Relaxed structures: P63/mmc CaIn2P2(0001) on I41/amd LuVO4(100)

6 cells of CaIn2P2(0001) on 2 of LuVO4(100), with [1-100] along [010]; the film is strained by +2.3% and −0.6% in the plane and −0.4% along its normal. The learned potential PET-MAD placed the film on the substrate, for up to three pairs of terminations. DFT then relaxed up to 6 Å on each side of the interface, with the rest of the substrate held and the rest of the film rigid, and the same atoms of each slab alone.

The interface (18 Ca, 36 In, 24 Lu, 96 O, 36 P and 24 V atoms), relaxed in r2SCAN+rVV10:
234
Lattice="0 6.9453 0 -12.3897 0 0 0 0 60.48" pbc="T T F"
O -6.549 0.002 7.624
O -0.354 0.002 7.624
O -7.384 3.467 7.625
O -1.189 3.467 7.625
O -8.864 1.289 8.757
O -2.669 1.289 8.757
O -11.266 2.176 8.753
O -5.071 2.176 8.753
V -6.215 3.471 8.799
V -0.02 3.471 8.799
O -11.263 4.762 8.752
O -5.068 4.762 8.752
O -8.86 5.65 8.752
O -2.665 5.65 8.752
V -7.715 6.943 8.801
V -1.52 6.943 8.801
Lu -9.263 3.471 8.959
Lu -3.068 3.471 8.959
Lu -10.863 6.943 8.959
Lu -4.668 6.943 8.959
O -7.255 3.471 10.185
O -1.06 3.471 10.185
O -6.677 6.94 10.188
O -0.482 6.94 10.188
O -9.734 3.472 11.08
O -3.539 3.472 11.08
O -10.394 6.941 11.082
O -4.199 6.941 11.082
V -9.301 -0.001 12.393
Lu -6.213 0.002 12.363
V -3.106 -0.001 12.393
Lu -0.019 0.002 12.363
O -8.212 1.303 12.392
O -2.017 1.303 12.392
O -11.914 2.168 12.39
O -5.719 2.168 12.39
V -10.827 3.473 12.391
Lu -7.718 3.473 12.36
V -4.633 3.473 12.391
Lu -1.523 3.473 12.36
O -11.918 4.775 12.392
O -5.723 4.775 12.392
O -8.216 5.638 12.396
O -2.022 5.638 12.396
O -10.387 0 13.7
O -4.192 0 13.7
O -9.746 3.473 13.7
O -3.551 3.473 13.7
O -6.649 0 14.553
O -0.454 0 14.553
O -7.29 3.473 14.553
O -1.095 3.473 14.553
Lu -10.841 0 15.863
V -7.744 0 15.863
Lu -4.646 0 15.863
V -1.549 0 15.863
O -8.839 1.31 15.863
O -2.644 1.31 15.863
O -11.295 2.163 15.863
O -5.1 2.163 15.863
Lu -9.292 3.473 15.863
V -6.195 3.473 15.863
Lu -3.097 3.473 15.863
V 0 3.473 15.863
O -11.295 4.782 15.863
O -5.1 4.782 15.863
O -8.839 5.636 15.863
O -2.644 5.636 15.863
O -6.649 0 17.173
O -0.454 0 17.173
O -7.29 3.473 17.173
O -1.095 3.473 17.173
O -10.387 0 18.026
O -4.192 0 18.026
O -9.746 3.473 18.026
O -3.551 3.473 18.026
V -9.292 0 19.336
Lu -6.195 0 19.336
V -3.097 0 19.336
Lu 0 0 19.336
O -8.197 1.31 19.336
O -2.002 1.31 19.336
O -11.936 2.163 19.336
O -5.741 2.163 19.336
V -10.841 3.473 19.336
Lu -7.744 3.473 19.336
V -4.646 3.473 19.336
Lu -1.549 3.473 19.336
O -11.936 4.782 19.336
O -5.741 4.782 19.336
O -8.197 5.636 19.336
O -2.002 5.636 19.336
O -10.387 0 20.645
O -4.192 0 20.645
O -9.746 3.473 20.645
O -3.551 3.473 20.645
O -6.649 0 21.499
O -0.454 0 21.499
O -7.29 3.473 21.499
O -1.095 3.473 21.499
Lu -10.831 0.002 22.832
V -7.752 0.001 22.79
Lu -4.633 0.001 22.803
V -1.56 0.003 22.788
O -8.852 1.306 22.844
O -2.658 1.306 22.811
O -11.279 2.172 22.842
O -5.092 2.169 22.818
V -12.384 3.473 22.791
Lu -9.305 3.475 22.833
V -6.186 3.475 22.789
Lu -3.113 3.474 22.803
O -11.283 4.778 22.845
O -5.088 4.778 22.811
O -8.857 5.645 22.84
O -2.654 5.642 22.817
O -0.439 0.01 24.097
O -7.309 3.483 24.096
O -1.13 3.467 24.083
O -6.619 6.94 24.083
O -4.204 0.011 25.016
O -3.546 3.483 25.015
O -10.426 0.008 25.111
O -9.713 3.482 25.113
Lu -6.189 0.007 26.138
Lu -1.562 3.479 26.137
Lu -0.074 0.014 26.178
Lu -7.675 3.487 26.177
O -8.109 1.317 26.349
O -2.032 1.304 26.319
O -5.703 2.182 26.293
O -12.033 4.79 26.347
O -5.718 4.777 26.32
O -2.049 5.653 26.293
V -9.247 0.022 26.367
V -3.161 0.008 26.373
O -12.018 2.184 26.389
V -10.894 3.495 26.368
V -4.59 3.481 26.371
O -8.123 5.657 26.39
O -4.444 0.014 27.625
O -3.309 3.485 27.625
O -10.162 0.074 27.816
O -9.987 3.548 27.82
In -7.034 3.389 29.254
In -0.732 6.861 29.254
In -9.195 0.022 29.75
In -4.84 0.016 29.711
In -2.924 3.489 29.713
In -10.96 3.495 29.751
P -0.757 2.351 30.511
P -7.008 5.824 30.509
P -4.939 2.338 30.737
P -2.825 5.811 30.738
P -9.015 2.302 30.847
P -11.141 5.775 30.847
Ca -11.141 1.17 32.545
Ca -6.969 1.173 32.54
Ca -2.822 1.171 32.511
Ca -9.015 4.642 32.545
Ca -4.945 4.643 32.511
Ca -0.797 4.646 32.541
P -9.046 0.021 34.281
P -4.916 0.021 34.281
P -0.786 0.021 34.281
P -11.111 3.494 34.281
P -6.981 3.494 34.281
P -2.851 3.494 34.281
In -9.046 2.353 35.446
In -4.916 2.353 35.446
In -0.786 2.353 35.446
In -11.111 5.826 35.446
In -6.981 5.826 35.446
In -2.851 5.826 35.446
In -9.045 2.356 38.227
In -4.915 2.356 38.227
In -0.785 2.356 38.227
In -11.11 5.828 38.227
In -6.98 5.828 38.227
In -2.85 5.828 38.227
P -9.044 0.024 39.392
P -4.915 0.024 39.392
P -0.785 0.024 39.392
P -11.11 3.496 39.392
P -6.98 3.496 39.392
P -2.85 3.496 39.392
Ca -11.109 1.179 41.173
Ca -6.979 1.179 41.173
Ca -2.849 1.179 41.173
Ca -9.044 4.651 41.173
Ca -4.914 4.651 41.173
Ca -0.784 4.651 41.173
P -9.044 2.334 42.953
P -4.915 2.334 42.953
P -0.785 2.334 42.953
P -11.109 5.807 42.953
P -6.979 5.807 42.953
P -2.85 5.807 42.953
In -9.045 0.002 44.119
In -4.915 0.002 44.119
In -0.785 0.002 44.119
In -11.11 3.474 44.119
In -6.98 3.474 44.119
In -2.85 3.474 44.119
In -9.045 0 46.9
In -4.915 0 46.9
In -0.785 0 46.9
In -11.11 3.473 46.9
In -6.98 3.473 46.9
In -2.85 3.473 46.9
P -9.045 2.332 48.065
P -4.915 2.332 48.065
P -0.785 2.332 48.065
P -11.11 5.804 48.065
P -6.98 5.804 48.065
P -2.85 5.804 48.065
Ca -11.108 1.188 49.868
Ca -6.978 1.188 49.868
Ca -2.848 1.188 49.868
Ca -9.043 4.66 49.868
Ca -4.913 4.66 49.868
Ca -0.783 4.66 49.868
P -9.044 0.043 51.587
P -4.914 0.043 51.587
P -0.784 0.043 51.587
P -11.109 3.516 51.587
P -6.979 3.516 51.587
P -2.849 3.516 51.587
In -9.046 2.378 52.833
In -4.916 2.378 52.833
In -0.786 2.378 52.833
In -11.111 5.851 52.833
In -6.981 5.851 52.833
In -2.851 5.851 52.833

The strained slab of P63/mmc CaIn2P2(0001) alone (18 Ca, 36 In and 36 P atoms), relaxed in r2SCAN+rVV10:
90
Lattice="0 6.9453 0 -12.3897 0 0 0 0 38.4" pbc="T T F"
In -2.683 3.561 7.14
In -9.258 6.868 7.061
In -0.79 6.939 7.236
In -11.133 3.516 8.281
In -6.994 3.469 8.255
In -4.906 6.893 8.251
P -9.048 2.201 8.8
P -4.845 2.381 8.795
P -7.117 5.883 8.776
P -0.785 2.3 8.882
P -2.842 5.787 8.917
P -11.103 5.869 8.93
Ca -2.755 1.204 10.63
Ca -0.837 4.681 10.623
Ca -11.158 1.121 10.674
Ca -4.839 4.622 10.737
Ca -9.097 4.708 10.718
Ca -7.028 1.144 10.757
P -9.052 0.03 12.467
P -4.922 0.03 12.467
P -0.792 0.03 12.467
P -11.117 3.502 12.467
P -6.987 3.502 12.467
P -2.857 3.502 12.467
In -9.052 2.362 13.632
In -4.922 2.362 13.632
In -0.792 2.362 13.632
In -11.117 5.835 13.632
In -6.987 5.835 13.632
In -2.857 5.835 13.632
In -9.051 2.364 16.413
In -4.921 2.364 16.413
In -0.791 2.364 16.413
In -11.116 5.837 16.413
In -6.986 5.837 16.413
In -2.856 5.837 16.413
P -9.05 0.032 17.578
P -4.921 0.032 17.578
P -0.791 0.032 17.578
P -11.116 3.505 17.578
P -6.986 3.505 17.578
P -2.856 3.505 17.578
Ca -11.115 1.187 19.359
Ca -6.985 1.187 19.359
Ca -2.855 1.187 19.359
Ca -9.05 4.66 19.359
Ca -4.92 4.66 19.359
Ca -0.79 4.66 19.359
P -9.05 2.343 21.14
P -4.921 2.343 21.14
P -0.791 2.343 21.14
P -11.115 5.815 21.14
P -6.986 5.815 21.14
P -2.856 5.815 21.14
In -9.051 0.01 22.305
In -4.921 0.01 22.305
In -0.791 0.01 22.305
In -11.116 3.483 22.305
In -6.986 3.483 22.305
In -2.856 3.483 22.305
In -9.051 0.008 25.086
In -4.921 0.008 25.086
In -0.791 0.008 25.086
In -11.116 3.481 25.086
In -6.986 3.481 25.086
In -2.856 3.481 25.086
P -9.051 2.34 26.251
P -4.921 2.34 26.251
P -0.791 2.34 26.251
P -11.116 5.813 26.251
P -6.986 5.813 26.251
P -2.856 5.813 26.251
Ca -11.114 1.196 28.055
Ca -6.984 1.196 28.055
Ca -2.854 1.196 28.055
Ca -9.049 4.669 28.055
Ca -4.919 4.669 28.055
Ca -0.789 4.669 28.055
P -9.05 0.052 29.774
P -4.92 0.052 29.774
P -0.79 0.052 29.774
P -11.115 3.524 29.774
P -6.985 3.524 29.774
P -2.855 3.524 29.774
In -9.052 2.386 31.019
In -4.922 2.386 31.019
In -0.792 2.386 31.019
In -11.117 5.859 31.019
In -6.987 5.859 31.019
In -2.857 5.859 31.019
